Relaxed structures: Re(0001) on TaN(10−10) (tungsten carbide structure)

The metal film is strained to fit the substrate, and the learned potential PET-MAD placed it. DFT then relaxed the substrate's upper half and the film's two nearest planes, with the rest of the film rigid.

The substrate's slab alone (44 N and 44 Ta atoms), relaxed in r2SCAN+rVV10:
88
Lattice="-8.7895 2.88 0 -5.8596 -8.6401 0 0 0 28.2837" pbc="T T F"
N -11.744 -5.778 5.5
N -8.815 -5.778 5.5
N -5.885 -5.778 5.5
N -11.744 -2.898 5.5
N -8.815 -2.898 5.5
N -5.885 -2.898 5.5
N -2.955 -2.898 5.5
N -8.815 -0.018 5.5
N -5.885 -0.018 5.5
N -2.955 -0.018 5.5
N -0.025 -0.018 5.5
Ta -7.348 -7.217 5.958
Ta -13.208 -4.337 5.958
Ta -10.278 -4.337 5.958
Ta -7.348 -4.337 5.958
Ta -4.418 -4.337 5.958
Ta -10.278 -1.457 5.958
Ta -7.348 -1.457 5.958
Ta -4.418 -1.457 5.958
Ta -1.488 -1.457 5.958
Ta -7.348 1.423 5.958
Ta -4.418 1.423 5.958
Ta -11.719 -5.761 8.303
Ta -8.789 -5.761 8.303
Ta -5.859 -5.761 8.303
Ta -11.719 -2.881 8.303
Ta -8.789 -2.881 8.303
Ta -5.859 -2.881 8.303
Ta -2.93 -2.881 8.303
Ta -8.789 -0.001 8.303
Ta -5.859 -0.001 8.303
Ta -2.93 -0.001 8.303
Ta 0 -0.001 8.303
N -7.324 -7.2 9.175
N -13.184 -4.32 9.175
N -10.254 -4.32 9.175
N -7.324 -4.32 9.175
N -4.395 -4.32 9.175
N -10.254 -1.44 9.175
N -7.324 -1.44 9.175
N -4.395 -1.44 9.175
N -1.465 -1.44 9.175
N -7.324 1.44 9.175
N -4.395 1.44 9.175
Ta -13.184 -5.76 10.866
Ta -10.254 -5.76 10.866
Ta -7.324 -5.76 10.866
Ta -4.395 -5.76 10.866
Ta -10.254 -2.88 10.866
Ta -7.324 -2.88 10.866
Ta -4.395 -2.88 10.866
Ta -10.254 0 10.866
Ta -7.324 0 10.866
Ta -4.395 0 10.866
Ta -1.465 0 10.866
N -8.789 -7.2 11.704
N -5.859 -7.2 11.704
N -11.719 -4.32 11.704
N -8.789 -4.32 11.704
N -5.859 -4.32 11.704
N -2.929 -4.32 11.704
N -8.789 -1.44 11.704
N -5.859 -1.44 11.704
N -2.929 -1.44 11.704
N -8.789 1.44 11.704
N -5.859 1.44 11.704
Ta -11.719 -5.761 13.458
Ta -8.789 -5.761 13.458
Ta -5.859 -5.761 13.458
Ta -11.719 -2.881 13.458
Ta -8.789 -2.881 13.458
Ta -5.859 -2.881 13.458
Ta -2.929 -2.881 13.458
Ta -8.789 -0.001 13.458
Ta -5.859 -0.001 13.458
Ta -2.929 -0.001 13.458
Ta 0 -0.001 13.458
N -7.324 -7.201 14.061
N -13.184 -4.32 14.061
N -10.254 -4.321 14.061
N -7.324 -4.321 14.061
N -4.395 -4.321 14.061
N -10.254 -1.44 14.061
N -7.324 -1.44 14.061
N -4.395 -1.44 14.061
N -1.465 -1.44 14.061
N -7.324 1.44 14.061
N -4.395 1.44 14.061

The strained film alone (56 Re atoms), relaxed in r2SCAN+rVV10:
56
Lattice="-8.7895 2.88 0 -5.8596 -8.6401 0 0 0 28.2837" pbc="T T F"
Re -6.621 -7.489 16.414
Re -11.016 -6.049 16.414
Re -8.295 -5.432 16.414
Re -5.575 -4.814 16.414
Re -2.854 -4.197 16.414
Re -12.69 -3.992 16.414
Re -9.97 -3.374 16.414
Re -7.249 -2.757 16.414
Re -4.529 -2.14 16.414
Re -1.808 -1.523 16.414
Re -8.923 -0.7 16.414
Re -6.203 -0.083 16.414
Re -3.482 0.534 16.414
Re -7.877 1.974 16.414
Re -9.526 -6.507 18.502
Re -6.806 -5.89 18.502
Re -4.085 -5.273 18.502
Re -13.921 -5.067 18.502
Re -11.2 -4.45 18.502
Re -8.48 -3.833 18.502
Re -5.759 -3.216 18.502
Re -3.039 -2.599 18.502
Re -10.154 -1.776 18.502
Re -7.433 -1.159 18.502
Re -4.713 -0.542 18.502
Re -1.992 0.076 18.502
Re -9.107 0.898 18.502
Re -6.387 1.516 18.502
Re -6.637 -7.464 20.782
Re -11.032 -6.024 20.782
Re -8.311 -5.407 20.782
Re -5.591 -4.79 20.782
Re -2.87 -4.173 20.782
Re -12.706 -3.967 20.782
Re -9.985 -3.35 20.782
Re -7.265 -2.733 20.782
Re -4.544 -2.115 20.782
Re -1.824 -1.498 20.782
Re -8.939 -0.675 20.782
Re -6.218 -0.058 20.782
Re -3.498 0.559 20.782
Re -7.893 1.999 20.782
Re -9.567 -6.504 23.007
Re -6.846 -5.887 23.007
Re -4.126 -5.27 23.007
Re -13.961 -5.064 23.007
Re -11.241 -4.447 23.007
Re -8.52 -3.83 23.007
Re -5.8 -3.213 23.007
Re -3.079 -2.595 23.007
Re -10.195 -1.773 23.007
Re -7.474 -1.155 23.007
Re -4.754 -0.538 23.007
Re -2.033 0.079 23.007
Re -9.148 0.902 23.007
Re -6.428 1.519 23.007
